Relaxed crystal structures

Ba2CeNbO6 (C2/m), relaxed in r2SCAN+U:
{"group": "C2/m", "cell": {"a": 10.5, "b": 6.072, "c": 6.138, "beta": 125.25}, "sites": [["Ba", "4i", 0.2484, 0, 0.7428], ["Ce", "2a", 0, 0, 0], ["Nb", "2d", 0, 0.5, 0.5], ["O", "4i", 0.2718, 0, 0.2048], ["O", "8j", 0.0365, 0.268, 0.3096]]}

SrCeScO4 (Cmc21), relaxed in r2SCAN+U:
{"group": "Cmc2_1", "cell": {"a": 5.671, "b": 12.335, "c": 5.847}, "sites": [["Sc", "4a", 0, 0.7462, 0], ["Ce", "4a", 0, 0.1078, 0.0095], ["Sr", "4a", 0, 0.3951, 0.9836], ["O", "4a", 0, 0.9294, 0.9114], ["O", "4a", 0, 0.5834, 0.0614], ["O", "8b", 0.2447, 0.773, 0.2544]]}

Y3ScO6 (R-3), relaxed in r2SCAN+U:
{"group": "R-3", "cell": {"a": 9.444, "c": 10.956}, "sites": [["Y", "18f", 0.0412, 0.267, 0.2058], ["Sc", "3a", 0, 0, 0], ["Sc", "3b", 0, 0, 0.5], ["O", "18f", 0.0274, 0.2092, 0.4033], ["O", "18f", 0.1856, 0.1579, 0.1203]]}

CeGdSc2O6 (Pmc21), relaxed in r2SCAN+U:
{"group": "Pmc2_1", "cell": {"a": 8.004, "b": 5.552, "c": 5.776}, "sites": [["Ce", "2a", 0, 0.7381, 0.053], ["Gd", "2b", 0.5, 0.7666, 0.9459], ["Sc", "4c", 0.2552, 0.2524, 0.0045], ["O", "2a", 0, 0.851, 0.4697], ["O", "2b", 0.5, 0.627, 0.5562], ["O", "4c", 0.1981, 0.4426, 0.3102], ["O", "4c", 0.3153, 0.0522, 0.7042]]}
